Relaxed structures: InCoF6

One point defect at a time was put into InCoF6: Co-on-In antisite; In interstitial. The perfect cell has 32 atoms. Its lattice was held, and the atoms relaxed.

A neutral Co-on-In antisite in InCoF6 (R-3), 32-atom cell, spin-polarized, relaxed in r2SCAN:
{"group": "R-3", "cell": {"a": 10.202, "c": 13.914}, "sites": [["Co", "3a", 0, 0, 0], ["Co", "3b", 0, 0, 0.5], ["Co", "9e", 0, 0.5, 0], ["F", "18f", 0.0038, 0.6889, 0.2605], ["F", "18f", 0.0105, 0.1891, 0.2499], ["F", "18f", 0.0111, 0.1579, 0.92], ["F", "18f", 0.0339, 0.8648, 0.42], ["In", "9d", 0, 0.5, 0.5]]}

A neutral Co-on-In antisite in InCoF6 (R-3), 32-atom cell, spin-polarized, relaxed in PBEsol:
{"group": "R-3", "cell": {"a": 10.34, "c": 13.866}, "sites": [["Co", "3a", 0, 0, 0], ["Co", "3b", 0, 0, 0.5], ["Co", "9e", 0, 0.5, 0], ["F", "18f", 0.0019, 0.3099, 0.7373], ["F", "18f", 0.0132, 0.1566, 0.9192], ["F", "18f", 0.0137, 0.196, 0.249], ["F", "18f", 0.0436, 0.8741, 0.4191], ["In", "9d", 0, 0.5, 0.5]]}

A neutral Co-on-In antisite in InCoF6 (R-3), 32-atom cell, spin-polarized, relaxed in r2SCAN+rVV10:
{"group": "R-3", "cell": {"a": 9.976, "c": 13.92}, "sites": [["Co", "3a", 0, 0, 0], ["Co", "3b", 0, 0, 0.5], ["Co", "9e", 0, 0.5, 0], ["F", "18f", 0.0035, 0.1573, 0.9199], ["F", "18f", 0.0045, 0.6816, 0.26], ["F", "18f", 0.0103, 0.1814, 0.2506], ["F", "18f", 0.026, 0.8564, 0.4201], ["In", "9d", 0, 0.5, 0.5]]}

A neutral In interstitial in InCoF6 (R-3), 32-atom cell, spin-polarized, relaxed in r2SCAN:
33
Lattice="0 5.8903 4.6381 -5.1012 -2.9452 4.6381 5.1012 -2.9452 4.6381" pbc="T T T"
F 1.888 -0.077 3.446
F -0.936 1.501 3.406
F -0.889 -1.58 3.692
Co -2.428 1.512 4.604
Co -2.546 -1.449 5.123
F 3.394 -2.994 5.693
F 3.471 0.145 5.686
F 1.026 1.335 5.67
F -1.551 -3 5.836
F -4.367 -1.527 5.789
F -1.535 0.072 5.764
F -1.547 2.83 5.769
F 0.873 4.576 5.802
F 0.935 -1.609 5.86
In -2.395 4.316 6.807
In 2.6 4.265 6.931
In 0.212 0.001 6.979
F -0.882 -1.408 8.011
F -3.359 -0.242 8.005
F 1.759 2.738 8.01
F -0.798 -4.585 8.092
F -0.753 1.489 8.071
F 4.309 1.543 8.131
F 1.805 -0.007 8.241
F 1.973 -3.107 8.255
F -3.284 3.122 8.342
Co -2.48 -1.52 9.162
In 0.217 2.791 9.303
Co 5.061 2.906 9.258
F -1.741 -0.025 10.238
F 1.129 -1.615 10.419
F 0.87 1.313 10.538
In -0.03 -2.873 11.61

A neutral In interstitial in InCoF6 (R-3), 32-atom cell, spin-polarized, relaxed in PBEsol:
33
Lattice="0 5.9699 4.6221 -5.1701 -2.985 4.6221 5.1701 -2.985 4.6221" pbc="T T T"
In -0.004 3.031 2.38
F -0.967 1.52 3.432
F 1.965 -0.068 3.496
F -0.94 -1.586 3.599
Co -2.482 1.46 4.599
Co -2.603 -1.431 4.989
F 3.539 -3.015 5.673
F 3.562 0.174 5.723
F 1.056 1.298 5.713
F -1.625 2.817 5.738
F -1.629 -2.995 5.766
F 0.9 -1.652 5.822
F -4.387 -1.536 5.78
F -1.575 0.027 5.758
F 0.926 4.697 5.789
In 0.192 -0.055 6.98
F -0.778 -4.661 8.049
F -0.913 -1.43 8.04
F -0.76 1.485 8.025
F 1.781 2.837 8.015
F 1.995 -3.136 8.14
F -3.427 -0.269 8.065
F 1.816 -0.108 8.22
F 4.45 1.571 8.152
F -3.35 3.214 8.232
Co -2.51 -1.545 9.199
In 0.148 2.868 9.212
Co -5.147 2.979 9.22
F -1.806 -0.018 10.246
F 1.165 -1.694 10.405
F 0.867 1.382 10.426
In 2.723 1.409 11.292
In -2.52 1.384 11.552

A neutral In interstitial in InCoF6 (R-3), 32-atom cell, spin-polarized, relaxed in r2SCAN+rVV10:
33
Lattice="0 5.7595 4.64 -4.9879 -2.8798 4.64 4.9879 -2.8798 4.64" pbc="T T T"
F -0.909 1.388 3.349
F 1.783 -0.069 3.415
F -0.792 -1.515 3.745
Co -2.377 1.459 4.563
Co -2.478 -1.436 5.109
F 3.17 -2.969 5.621
F 0.973 1.379 5.622
F 3.342 0.089 5.671
F -1.413 2.715 5.73
F -4.278 -1.528 5.804
F -1.529 0.087 5.806
F 0.762 4.431 5.816
F -1.456 -2.913 5.881
F 0.987 -1.475 5.921
In -2.253 4.126 6.853
In 2.527 4.166 6.891
In 0.2 0.113 7.016
In 4.94 0.076 6.955
F 1.686 2.624 7.921
F -0.821 -1.377 8.021
F -3.266 -0.158 8.003
F -0.802 -4.43 8.117
F 4.129 1.52 8.098
F 1.898 -3.081 8.235
F -0.76 1.546 8.161
F 1.792 0.061 8.27
F -3.196 2.963 8.372
Co -2.423 -1.484 9.132
Co 4.897 2.835 9.252
In 0.354 2.749 9.415
F -1.64 -0.037 10.229
F 1.073 -1.544 10.389
F 0.87 1.206 10.619
